Relaxed point defects in SiC (R3m)

Each is one defect in a periodic cell, named by the atoms that it adds and removes. Nearby atoms may have rearranged, and its site needn't be the most stable one. Unless it was free, the lattice is the bulk crystal's, which may come from another functional.

One C vacancy (C47Si48, charge -4), loosely relaxed in r2SCAN:
95
Lattice="-9.2329 -5.3306 0 -9.2329 5.3306 0 3.0776 -3.5538 -10.078" pbc="T T T"
C -7.69 -6.231 -8.182
C -4.611 -6.229 -8.183
C -12.305 -3.558 -8.184
C -9.234 -3.558 -8.194
C -6.154 -3.559 -8.183
C -3.073 -3.556 -8.189
C 0.003 -3.561 -8.183
C -10.769 -0.89 -8.185
C -7.697 -0.89 -8.184
C -4.61 -0.891 -8.181
C -1.533 -0.894 -8.181
C -6.15 1.771 -8.194
Si -6.15 -7.115 -7.553
Si -10.76 -4.44 -7.553
Si -7.692 -4.442 -7.562
Si -4.615 -4.441 -7.561
Si -6.161 -1.779 -7.557
Si -3.076 -1.782 -7.552
Si -4.615 0.886 -7.554
Si -1.535 -4.444 -7.528
Si -12.302 -1.774 -7.548
Si -9.23 -1.774 -7.531
Si 0.008 -1.787 -7.546
Si -7.696 0.88 -7.528
C -10.767 -4.446 -5.668
C -7.694 -4.447 -5.672
C -4.617 -4.442 -5.672
C -15.383 -1.775 -5.67
C -12.3 -1.775 -5.664
C -9.229 -1.779 -5.685
C -6.158 -1.771 -5.666
C -3.078 -1.775 -5.669
C 0.002 -1.787 -5.661
C -10.779 0.894 -5.685
C -7.684 0.891 -5.682
C -4.609 0.89 -5.669
Si -9.229 -5.337 -5.036
Si -6.155 -5.329 -5.038
Si -13.842 -2.661 -5.036
Si -4.622 -2.663 -5.039
Si -1.535 -2.697 -5.022
Si -10.741 -2.645 -5.023
Si -7.716 -2.649 -5.031
Si -12.284 0.013 -5.022
Si -6.178 0.015 -5.026
Si -3.074 0.002 -5.034
Si -7.694 2.634 -5.021
Si -9.245 0.007 -4.735
C -9.233 -5.338 -3.152
C -7.689 -2.68 -3.151
C -4.624 -2.661 -3.152
C -15.393 -0.002 -3.154
C -3.075 0 -3.152
C -13.841 -2.662 -3.15
C -10.771 -2.678 -3.147
C -12.343 0.009 -3.149
C -6.129 0.008 -3.15
C -10.794 2.675 -3.149
C -7.677 2.67 -3.148
Si -10.568 -0.744 -2.652
Si -9.251 1.483 -2.666
Si -7.889 -0.768 -2.641
Si -12.288 -3.538 -2.534
Si -9.232 -3.537 -2.54
Si -6.173 -3.542 -2.537
Si -16.929 -0.914 -2.535
Si -13.837 -0.881 -2.535
Si -4.631 -0.881 -2.533
Si -1.538 -0.911 -2.533
Si -12.305 1.773 -2.538
Si -6.165 1.774 -2.54
C -12.31 -3.556 -0.629
C -6.149 -3.555 -0.631
C -9.229 -3.549 -0.633
C -16.926 -0.888 -0.632
C -13.853 -0.892 -0.63
C -10.779 -0.894 -0.627
C -7.684 -0.89 -0.624
C -4.613 -0.889 -0.63
C -1.536 -0.885 -0.631
C -12.309 1.776 -0.631
C -9.234 1.777 -0.625
C -6.155 1.777 -0.631
Si -9.229 -5.329 -0.009
Si -10.773 -2.644 -0.018
Si -7.687 -2.645 -0.018
Si -15.387 -0.003 -0.008
Si -12.29 -0.019 -0.018
Si -9.233 -0.004 -0.038
Si -6.171 -0.015 -0.015
Si -3.075 -0.004 0
Si -13.84 2.662 -0.002
Si -10.749 2.653 -0.015
Si -7.717 2.65 -0.02
Si -4.617 2.659 -0.006

One C vacancy (C47Si48, charge +2), relaxed in r2SCAN:
95
Lattice="-9.2329 -5.3306 0 -9.2329 5.3306 0 3.0776 -3.5538 -10.078" pbc="T T T"
C -7.697 -6.222 -8.184
C -4.617 -6.222 -8.183
C -12.312 -3.553 -8.185
C -9.235 -3.556 -8.183
C -6.158 -3.557 -8.184
C -3.078 -3.567 -8.175
C 0.002 -3.558 -8.184
C -10.772 -0.889 -8.183
C -7.694 -0.891 -8.184
C -4.624 -0.885 -8.177
C -1.534 -0.887 -8.174
C -6.156 1.773 -8.184
Si -3.078 -1.779 -7.731
Si -6.158 -7.109 -7.567
Si -10.774 -4.428 -7.57
Si -7.699 -4.444 -7.563
Si -4.63 -4.449 -7.57
Si -1.527 -4.448 -7.568
Si -12.311 -1.774 -7.563
Si -9.233 -1.777 -7.564
Si -6.166 -1.784 -7.571
Si 0.01 -1.785 -7.571
Si -7.691 0.886 -7.563
Si -4.616 0.901 -7.572
C -10.769 -4.454 -5.68
C -7.697 -4.442 -5.672
C -4.607 -4.439 -5.678
C -15.393 -1.774 -5.675
C -12.312 -1.774 -5.672
C -9.232 -1.774 -5.674
C -6.148 -1.765 -5.679
C -0.011 -1.765 -5.68
C -10.785 0.893 -5.677
C -7.695 0.889 -5.671
C -4.621 0.876 -5.68
Si -9.228 -5.326 -5.034
Si -6.17 -5.334 -5.036
Si -13.847 -2.654 -5.038
Si -10.778 -2.654 -5.035
Si -7.706 -2.674 -5.034
Si -4.719 -2.722 -5.002
Si -1.439 -2.723 -5.001
Si -12.313 -0.007 -5.033
Si -9.221 -0.004 -5.035
Si -6.163 0.004 -5.036
Si -3.079 0.112 -5
Si -7.686 2.657 -5.036
C -9.235 -5.331 -3.155
C -13.852 -2.667 -3.156
C -10.773 -2.667 -3.154
C -7.696 -2.666 -3.154
C -4.606 -2.66 -3.153
C -15.391 -0.001 -3.155
C -12.313 -0.002 -3.154
C -9.236 -0.002 -3.154
C -6.158 -0.002 -3.155
C -3.079 -0.017 -3.153
C -10.786 2.671 -3.154
C -7.697 2.665 -3.155
Si -9.236 -3.554 -2.518
Si -6.171 -3.561 -2.518
Si -12.312 -3.538 -2.521
Si -16.93 -0.888 -2.522
Si -13.852 -0.887 -2.522
Si -10.774 -0.888 -2.519
Si -7.697 -0.89 -2.521
Si -4.628 -0.884 -2.516
Si -1.529 -0.884 -2.514
Si -12.312 1.765 -2.514
Si -9.223 1.768 -2.519
Si -6.157 1.777 -2.529
C -12.311 -3.556 -0.629
C -9.234 -3.552 -0.629
C -6.154 -3.55 -0.629
C -16.928 -0.885 -0.628
C -13.851 -0.885 -0.627
C -10.774 -0.887 -0.629
C -7.698 -0.887 -0.627
C -4.616 -0.887 -0.628
C -1.54 -0.887 -0.63
C -12.312 1.779 -0.629
C -9.237 1.776 -0.631
C -6.158 1.779 -0.632
Si -9.234 -5.329 -0.002
Si -13.849 -2.664 -0.025
Si -10.769 -2.664 -0.002
Si -7.696 -2.667 -0.002
Si -15.389 0.002 -0.003
Si -12.31 -0.002 -0.001
Si -9.237 -0.004 -0.003
Si -6.158 -0.004 -0.024
Si -3.075 -0.003 -0.001
Si -13.85 2.663 0
Si -10.774 2.664 -0.001
Si -7.698 2.668 -0.023

One C vacancy (C47Si48, charge -2), loosely relaxed in r2SCAN:
95
Lattice="-9.2329 -5.3306 0 -9.2329 5.3306 0 3.0776 -3.5538 -10.078" pbc="T T T"
Si -1.55 -6.182 -10.075
Si -0.037 -3.535 -10.074
Si -3.212 -3.492 -10.008
Si -1.692 -0.789 -10.012
C -7.685 -6.232 -8.185
C -4.614 -6.238 -8.181
C -12.297 -3.56 -8.188
C -9.219 -3.552 -8.178
C -6.143 -3.571 -8.188
C 0.003 -3.558 -8.178
C -10.758 -0.896 -8.18
C -7.666 -0.9 -8.191
C -4.552 -0.931 -8.215
C -6.137 1.75 -8.193
C -3.072 -3.601 -8.104
C -1.505 -0.873 -8.116
Si -6.147 -7.13 -7.571
Si -7.683 -4.448 -7.565
Si -12.303 -1.785 -7.563
Si -9.212 -1.777 -7.565
Si -6.102 -1.78 -7.593
Si 0.006 -1.77 -7.554
Si -4.592 0.839 -7.593
Si -7.682 0.878 -7.573
Si -4.613 -4.461 -7.539
Si -1.532 -4.456 -7.539
Si -10.759 -4.438 -7.541
Si -3.054 -1.792 -7.535
C -10.776 -4.428 -5.652
C -7.695 -4.447 -5.674
C -4.624 -4.447 -5.651
C -15.392 -1.781 -5.685
C -12.311 -1.771 -5.672
C -9.23 -1.777 -5.67
C -6.149 -1.781 -5.683
C -0.005 -1.772 -5.681
C -10.761 0.886 -5.652
C -7.693 0.884 -5.686
C -4.615 0.884 -5.68
C -3.071 -1.781 -5.639
Si -7.707 2.667 -5.07
Si -9.237 -5.332 -5.044
Si -6.159 -5.338 -5.04
Si -13.859 -2.67 -5.044
Si -10.777 -2.658 -5.032
Si -7.69 -2.667 -5.049
Si -4.618 -2.662 -5.032
Si -1.532 -2.664 -5.031
Si -12.31 0.004 -5.036
Si -9.225 0 -5.038
Si -6.157 0.002 -5.044
Si -3.084 0.003 -5.032
C -9.245 -5.33 -3.158
C -13.872 -2.651 -3.165
C -7.705 -2.673 -3.157
C -15.395 -0.002 -3.161
C -12.313 0.011 -3.15
C -9.234 -0.006 -3.159
C -6.18 0.008 -3.16
C -7.754 2.691 -3.236
C -10.791 -2.662 -3.14
C -4.629 -2.654 -3.138
C -3.096 0.01 -3.142
C -10.778 2.67 -3.149
Si -9.249 -3.561 -2.518
Si -6.166 -3.556 -2.518
Si -12.358 -3.537 -2.509
Si -16.934 -0.901 -2.519
Si -13.854 -0.882 -2.513
Si -10.776 -0.88 -2.516
Si -7.7 -0.893 -2.511
Si -4.652 -0.86 -2.506
Si -1.551 -0.883 -2.518
Si -12.313 1.793 -2.513
Si -9.226 1.779 -2.517
Si -6.248 1.832 -2.497
C -16.877 -0.944 -0.65
C -9.262 -3.594 -0.625
C -12.413 -3.528 -0.614
C -6.16 -3.543 -0.624
C -7.737 -0.954 -0.626
C -10.78 -0.885 -0.623
C -1.549 -0.881 -0.627
C -13.813 -0.81 -0.63
C -4.676 -0.829 -0.612
C -12.285 1.822 -0.623
C -9.15 1.755 -0.65
Si -7.173 2.39 -0.143
Si -10.818 -2.672 -0.001
Si -7.716 -2.691 0
Si -15.387 -0.006 -0.018
Si -12.298 0.031 0.001
Si -9.223 -0.001 -0.016
Si -10.696 2.663 -0.015
Si -9.196 5.267 -0.017

One C vacancy (C47Si48, charge -3, atomic moments summing to 0.4 μB), loosely relaxed in r2SCAN:
95
Lattice="-9.2329 -5.3306 0 -9.2329 5.3306 0 3.0776 -3.5538 -10.078" pbc="T T T"
C -7.691 -6.23 -8.178
C -4.612 -6.225 -8.182
C -12.306 -3.558 -8.182
C -9.234 -3.55 -8.179
C -6.152 -3.561 -8.181
C -3.075 -3.555 -8.191
C 0.004 -3.563 -8.184
C -10.769 -0.891 -8.185
C -7.691 -0.893 -8.192
C -4.615 -0.893 -8.191
C -1.532 -0.892 -8.178
C -6.147 1.775 -8.196
Si -6.151 -7.112 -7.553
Si -7.692 -4.441 -7.558
Si -4.613 -4.44 -7.558
Si -12.304 -1.775 -7.551
Si -6.157 -1.78 -7.56
Si -3.078 -1.778 -7.558
Si -4.615 0.885 -7.559
Si -10.763 -4.436 -7.547
Si -1.539 -4.444 -7.54
Si -9.228 -1.761 -7.528
Si 0.006 -1.787 -7.547
Si -7.686 0.881 -7.549
C -10.763 -4.429 -5.66
C -7.694 -4.44 -5.67
C -4.615 -4.438 -5.669
C -15.382 -1.77 -5.671
C -12.303 -1.772 -5.665
C -6.156 -1.772 -5.669
C -3.078 -1.766 -5.674
C 0.002 -1.784 -5.662
C -9.225 -1.741 -5.656
C -10.783 0.897 -5.69
C -7.665 0.899 -5.698
C -4.605 0.893 -5.672
Si -9.229 -5.332 -5.035
Si -6.153 -5.326 -5.038
Si -13.842 -2.659 -5.038
Si -4.618 -2.658 -5.041
Si -1.542 -2.684 -5.028
Si -10.744 -2.627 -5.019
Si -7.709 -2.648 -5.029
Si -12.292 0.013 -5.029
Si -6.16 0.012 -5.036
Si -3.069 0.01 -5.035
Si -7.689 2.644 -5.026
Si -9.199 0.095 -4.82
C -9.235 -5.336 -3.151
C -4.626 -2.664 -3.153
C -15.399 -0.013 -3.152
C -12.353 0.006 -3.152
C -6.115 -0.001 -3.157
C -3.06 0.011 -3.151
C -7.692 2.639 -3.156
C -10.805 2.671 -3.157
C -13.843 -2.667 -3.15
C -7.681 -2.689 -3.149
C -10.757 -2.632 -3.137
Si -9.316 1.451 -2.718
Si -7.793 -0.828 -2.611
Si -6.168 -3.553 -2.53
Si -12.287 -3.53 -2.528
Si -9.229 -3.537 -2.533
Si -16.938 -0.928 -2.533
Si -13.851 -0.889 -2.534
Si -4.616 -0.884 -2.531
Si -1.535 -0.912 -2.533
Si -10.656 -0.726 -2.537
Si -12.316 1.775 -2.541
Si -6.166 1.767 -2.54
C -9.235 1.75 -0.657
C -12.31 -3.56 -0.626
C -9.232 -3.552 -0.629
C -6.152 -3.562 -0.628
C -16.929 -0.894 -0.633
C -13.853 -0.894 -0.629
C -10.789 -0.901 -0.6
C -7.685 -0.899 -0.624
C -4.614 -0.894 -0.63
C -1.535 -0.892 -0.631
C -12.312 1.771 -0.635
C -6.152 1.772 -0.633
Si -10.777 -2.659 -0.004
Si -7.686 -2.658 -0.011
Si -15.388 -0.01 -0.005
Si -12.302 -0.013 -0.001
Si -9.232 -0.008 -0.023
Si -6.167 -0.015 -0.014
Si -3.075 -0.01 -0.002
Si 0.004 -0.003 -0.009
Si -10.75 2.64 -0.027
Si -7.717 2.641 -0.032
Si -13.842 2.657 -0.003
Si -4.617 2.658 -0.003

One C vacancy (C47Si48, charge -1, atomic moments summing to 0.5 μB), loosely relaxed in r2SCAN:
95
Lattice="-9.2329 -5.3306 0 -9.2329 5.3306 0 3.0776 -3.5538 -10.078" pbc="T T T"
Si -7.721 -6.226 -10.075
Si -4.617 -6.228 -10.074
Si -1.538 -6.202 -10.071
Si -9.225 -3.551 -10.074
Si -0.014 -3.551 -10.07
Si -3.121 -3.525 -9.984
Si -1.629 -0.86 -9.988
C -7.685 -6.231 -8.185
C -4.61 -6.232 -8.181
C -12.298 -3.559 -8.187
C -9.222 -3.559 -8.179
C -6.144 -3.569 -8.186
C 0.006 -3.561 -8.177
C -10.757 -0.898 -8.178
C -7.669 -0.9 -8.19
C -4.562 -0.924 -8.227
C -6.138 1.755 -8.192
C -3.068 -3.594 -8.105
C -1.512 -0.879 -8.116
Si -6.146 -7.124 -7.57
Si -7.685 -4.448 -7.56
Si -12.303 -1.783 -7.558
Si -9.213 -1.781 -7.562
Si -6.114 -1.781 -7.586
Si 0.009 -1.775 -7.552
Si -7.681 0.878 -7.569
Si -4.595 0.853 -7.586
Si -4.616 -4.46 -7.534
Si -1.525 -4.459 -7.534
Si -10.762 -4.436 -7.537
Si -3.061 -1.788 -7.533
C -10.778 -4.431 -5.653
C -7.695 -4.443 -5.672
C -4.623 -4.444 -5.651
C -15.392 -1.779 -5.686
C -12.313 -1.772 -5.67
C -9.232 -1.778 -5.67
C -6.149 -1.776 -5.681
C -0.012 -1.768 -5.686
C -10.764 0.885 -5.651
C -7.695 0.886 -5.686
C -4.616 0.883 -5.681
C -3.076 -1.778 -5.645
Si -7.712 2.672 -5.082
Si -9.238 -5.329 -5.047
Si -6.159 -5.335 -5.042
Si -13.862 -2.67 -5.046
Si -10.779 -2.659 -5.033
Si -7.691 -2.663 -5.047
Si -4.621 -2.661 -5.032
Si -1.536 -2.663 -5.036
Si -12.313 0.001 -5.035
Si -9.227 -0.001 -5.04
Si -6.158 0.007 -5.044
Si -3.084 0.004 -5.034
C -7.769 2.703 -3.251
C -9.248 -5.323 -3.158
C -13.876 -2.657 -3.161
C -7.704 -2.664 -3.153
C -15.394 0 -3.159
C -9.237 -0.004 -3.157
C -6.178 0.015 -3.154
C -10.793 -2.663 -3.141
C -4.63 -2.653 -3.14
C -12.319 0.005 -3.147
C -3.095 0.007 -3.145
C -10.786 2.669 -3.15
Si -9.247 -3.553 -2.522
Si -6.165 -3.553 -2.521
Si -12.355 -3.544 -2.515
Si -16.939 -0.891 -2.539
Si -13.86 -0.892 -2.516
Si -10.778 -0.883 -2.519
Si -7.696 -0.883 -2.513
Si -4.647 -0.862 -2.512
Si -1.55 -0.883 -2.522
Si -12.318 1.786 -2.518
Si -9.234 1.782 -2.539
Si -6.271 1.847 -2.525
C -16.88 -0.933 -0.653
C -9.146 1.759 -0.652
C -9.245 -3.578 -0.627
C -12.385 -3.548 -0.617
C -6.152 -3.55 -0.626
C -13.838 -0.872 -0.625
C -10.77 -0.888 -0.624
C -7.699 -0.908 -0.621
C -1.538 -0.887 -0.629
C -4.645 -0.849 -0.615
C -12.286 1.792 -0.625
Si -7.359 2.499 -0.146
Si -15.38 -0.006 -0.009
Si -9.217 -0.004 -0.007
Si -10.709 2.661 -0.008
Si -9.204 5.283 -0.009

One Si vacancy (C48Si47, charge -4), relaxed in r2SCAN:
95
Lattice="-9.2329 -5.3306 0 -9.2329 5.3306 0 3.0776 -3.5538 -10.078" pbc="T T T"
C -7.687 -6.223 -8.186
C -4.616 -6.232 -8.186
C -12.312 -3.562 -8.186
C -9.227 -3.555 -8.184
C -6.15 -3.564 -8.191
C -3.077 -3.591 -8.167
C 0 -3.555 -8.186
C -10.764 -0.896 -8.193
C -7.697 -0.89 -8.186
C -4.646 -0.876 -8.17
C -1.515 -0.873 -8.177
C -6.16 1.776 -8.181
Si -4.608 -4.452 -7.552
Si -10.768 -4.449 -7.553
Si -7.688 -4.446 -7.557
Si -1.542 -4.446 -7.552
Si -12.304 -1.781 -7.559
Si -9.228 -1.776 -7.557
Si -6.153 -1.778 -7.554
Si -3.08 -1.776 -7.608
Si -0.006 -1.767 -7.553
Si -6.154 -7.113 -7.54
Si -7.695 0.89 -7.54
Si -4.625 0.881 -7.536
C -7.695 -4.45 -5.67
C -4.619 -4.452 -5.664
C -10.776 -4.435 -5.666
C -15.388 -1.783 -5.665
C -12.3 -1.771 -5.697
C -9.227 -1.776 -5.67
C -6.159 -1.791 -5.691
C -3.081 -1.776 -5.685
C -0.002 -1.776 -5.69
C -10.762 0.888 -5.665
C -7.69 0.889 -5.667
C -4.619 0.894 -5.662
Si -9.239 -5.34 -5.033
Si -6.156 -5.349 -5.027
Si -13.851 -2.668 -4.969
Si -10.775 -2.658 -5.031
Si -7.685 -2.668 -5.031
Si -4.622 -2.665 -5.04
Si -1.537 -2.656 -5.039
Si -12.305 -0.008 -5.033
Si -9.217 0.009 -5.028
Si -6.154 0 -4.973
Si -3.092 0.004 -5.037
Si -7.691 2.661 -4.966
C -13.726 -2.598 -3.196
C -6.158 -0.143 -3.198
C -15.389 -0.01 -3.15
C -9.229 0.001 -3.15
C -3.082 0 -3.155
C -7.816 2.731 -3.193
C -9.246 -5.315 -3.147
C -10.746 -2.665 -3.146
C -7.706 -2.691 -3.147
C -4.605 -2.688 -3.15
C -12.297 0.016 -3.147
C -10.798 2.667 -3.149
Si -4.668 -0.862 -2.55
Si -9.233 -3.556 -2.533
Si -6.155 -3.563 -2.538
Si -12.359 -3.526 -2.549
Si -16.93 -0.95 -2.545
Si -13.847 -0.949 -2.548
Si -10.763 -0.886 -2.538
Si -7.644 -0.864 -2.547
Si -1.548 -0.885 -2.538
Si -12.31 1.776 -2.537
Si -9.186 1.807 -2.547
C -12.308 -3.552 -0.632
C -9.233 -3.554 -0.628
C -6.155 -3.555 -0.63
C -16.931 -0.887 -0.63
C -13.846 -0.887 -0.633
C -10.77 -0.887 -0.63
C -7.693 -0.892 -0.632
C -4.618 -0.89 -0.634
C -1.541 -0.886 -0.629
C -12.309 1.777 -0.631
C -9.236 1.779 -0.631
C -6.157 1.776 -0.442
Si -10.779 -2.672 -0.01
Si -7.693 -2.659 -0.01
Si -4.614 -2.658 -0.014
Si -15.388 -0.018 -0.014
Si -12.316 -0.007 -0.011
Si -9.22 0.003 -0.017
Si -6.155 0.046 -0.03
Si -3.089 0.005 -0.014
Si -7.653 2.639 -0.027
Si -4.659 2.64 -0.032
Si -10.763 2.66 -0.01
Si -9.226 5.323 -0.005

One Si vacancy (C48Si47, charge -3, atomic moments summing to 0.5 μB), loosely relaxed in r2SCAN:
95
Lattice="-9.2329 -5.3306 0 -9.2329 5.3306 0 3.0776 -3.5538 -10.078" pbc="T T T"
C -7.688 -6.224 -8.186
C -4.614 -6.231 -8.187
C -12.311 -3.562 -8.181
C -9.227 -3.556 -8.183
C -6.151 -3.565 -8.189
C -3.076 -3.586 -8.17
C -0.001 -3.557 -8.184
C -10.762 -0.897 -8.191
C -7.697 -0.894 -8.185
C -4.644 -0.878 -8.161
C -1.514 -0.877 -8.169
C -6.159 1.774 -8.181
Si -6.151 -7.111 -7.554
Si -4.606 -4.451 -7.556
Si -10.767 -4.449 -7.552
Si -7.688 -4.446 -7.558
Si -1.543 -4.447 -7.555
Si -12.304 -1.781 -7.563
Si -9.23 -1.78 -7.556
Si -6.155 -1.781 -7.552
Si -3.079 -1.778 -7.602
Si -0.001 -1.771 -7.556
Si -7.696 0.885 -7.55
Si -4.625 0.882 -7.538
C -10.775 -4.438 -5.664
C -7.695 -4.448 -5.67
C -4.617 -4.447 -5.666
C -15.383 -1.774 -5.677
C -12.303 -1.771 -5.694
C -9.23 -1.782 -5.668
C -6.157 -1.791 -5.689
C -3.078 -1.776 -5.682
C 0.002 -1.779 -5.679
C -10.762 0.884 -5.666
C -7.689 0.879 -5.673
C -4.62 0.893 -5.662
Si -9.237 -5.337 -5.041
Si -6.153 -5.337 -5.037
Si -13.855 -2.666 -5
Si -10.78 -2.662 -5.035
Si -7.685 -2.666 -5.033
Si -4.619 -2.662 -5.04
Si -1.539 -2.663 -5.046
Si -12.307 -0.005 -5.037
Si -9.221 0 -5.034
Si -6.154 -0.005 -4.979
Si -3.092 0.003 -5.037
Si -7.676 2.654 -5.027
C -9.243 -5.331 -3.152
C -13.745 -2.576 -3.208
C -6.169 -0.126 -3.196
C -15.385 0.006 -3.154
C -9.23 -0.015 -3.153
C -3.085 0 -3.153
C -10.766 2.665 -3.154
C -7.832 2.754 -3.222
C -10.766 -2.676 -3.148
C -7.712 -2.692 -3.147
C -4.595 -2.678 -3.149
C -12.298 0.014 -3.15
Si -9.235 -3.563 -2.528
Si -12.369 -3.538 -2.535
Si -6.151 -3.548 -2.534
Si -16.911 -0.904 -2.522
Si -13.851 -0.92 -2.536
Si -10.77 -0.893 -2.531
Si -7.644 -0.873 -2.542
Si -4.673 -0.857 -2.544
Si -1.55 -0.887 -2.53
Si -12.3 1.776 -2.53
Si -9.196 1.764 -2.522
C -9.234 -3.557 -0.627
C -6.152 -3.554 -0.629
C -12.316 -3.549 -0.63
C -16.928 -0.889 -0.623
C -13.848 -0.885 -0.629
C -10.77 -0.891 -0.628
C -7.691 -0.895 -0.632
C -4.619 -0.887 -0.632
C -1.542 -0.887 -0.628
C -12.305 1.776 -0.629
C -9.228 1.775 -0.623
C -6.159 1.781 -0.461
Si -10.781 -2.675 -0.008
Si -7.691 -2.661 -0.009
Si -4.612 -2.655 -0.013
Si -15.385 -0.012 -0.006
Si -12.315 -0.008 -0.007
Si -9.217 -0.007 -0.01
Si -6.156 0.049 -0.029
Si -3.091 0.005 -0.01
Si -7.651 2.64 -0.007
Si -4.663 2.641 -0.021
Si -10.762 2.661 -0.006
Si -9.23 5.323 -0.001

One interstitial C atom (C49Si48, charge +2), loosely relaxed in r2SCAN:
97
Lattice="-9.2329 -5.3306 0 -9.2329 5.3306 0 3.0776 -3.5538 -10.078" pbc="T T T"
Si -6.196 -8.837 -10.073
Si -4.63 -6.254 -10.077
Si -7.676 -6.202 -10.071
Si -6.149 -3.55 -10.068
Si -12.31 -3.526 -10.064
Si -9.193 -3.509 -10.068
Si -0.007 -3.548 -10.065
Si -10.756 -0.925 -10.075
Si -7.715 -0.872 -10.073
Si -3.074 -3.818 -10.04
Si -10.55 -6.026 -9.936
Si -4.842 -0.692 -9.94
C -7.691 -6.221 -8.18
C -4.615 -6.227 -8.188
C -12.308 -3.56 -8.177
C -6.153 -3.566 -8.186
C -3.077 -3.565 -8.197
C -0.004 -3.554 -8.18
C -9.228 -3.549 -8.177
C -10.77 -0.894 -8.185
C -7.699 -0.891 -8.184
C -6.16 1.781 -8.183
C -4.653 -0.876 -8.115
C -1.506 -0.872 -8.109
Si -6.154 -7.104 -7.555
Si -7.694 -4.446 -7.55
Si -12.308 -1.776 -7.556
Si -7.698 0.887 -7.561
Si -4.627 -4.455 -7.549
Si -1.528 -4.451 -7.546
Si -10.765 -4.41 -7.517
Si -9.234 -1.773 -7.547
Si -6.187 -1.805 -7.542
Si -3.079 -1.779 -7.549
Si 0.03 -1.791 -7.526
Si -4.62 0.919 -7.531
C -7.697 -4.453 -5.668
C -4.614 -4.454 -5.672
C -15.387 -1.779 -5.671
C -12.305 -1.778 -5.673
C -9.235 -1.779 -5.664
C -6.164 -1.814 -5.685
C -3.079 -1.785 -5.672
C 0.001 -1.783 -5.655
C -10.773 0.885 -5.668
C -7.695 0.881 -5.68
C -4.618 0.887 -5.664
C -10.772 -4.438 -5.649
Si -13.841 -2.66 -5.068
Si -4.619 -2.683 -5.052
Si -6.16 -0.044 -5.109
Si -7.696 2.66 -5.067
Si -9.234 -5.334 -5.038
Si -6.157 -5.335 -5.046
Si -10.772 -2.662 -5.035
Si -7.704 -2.682 -5.046
Si -1.54 -2.672 -5.041
Si -12.309 -0.005 -5.046
Si -9.235 -0.004 -5.045
Si -3.078 -0.003 -5.042
C -9.237 -5.344 -3.154
C -13.847 -2.675 -3.166
C -7.701 -2.691 -3.161
C -4.615 -2.691 -3.166
C -6.158 -0.084 -3.248
C -15.389 -0.012 -3.151
C -12.31 -0.013 -3.159
C -9.234 -0.003 -3.151
C -10.771 2.658 -3.152
C -7.695 2.652 -3.162
C -10.778 -2.669 -3.148
C -3.082 -0.006 -3.15
Si -6.153 1.693 -2.804
Si -7.706 -0.92 -2.561
Si -4.61 -0.923 -2.56
Si -12.311 -3.557 -2.527
Si -9.241 -3.563 -2.534
Si -6.158 -3.563 -2.531
Si -16.929 -0.886 -2.536
Si -13.848 -0.887 -2.535
Si -10.773 -0.892 -2.526
Si -1.542 -0.894 -2.527
Si -12.308 1.766 -2.536
Si -9.236 1.773 -2.527
C -6.136 1.34 -0.956
C -7.72 -0.925 -0.654
C -4.588 -0.931 -0.651
C -12.322 -3.533 -0.618
C -9.25 -3.537 -0.639
C -6.155 -3.546 -0.632
C -10.764 -0.871 -0.628
C -1.55 -0.87 -0.627
C -16.957 -0.809 -0.635
C -13.822 -0.813 -0.634
C -12.297 1.789 -0.64
C -9.227 1.797 -0.619
C -6.163 2.374 -0.206
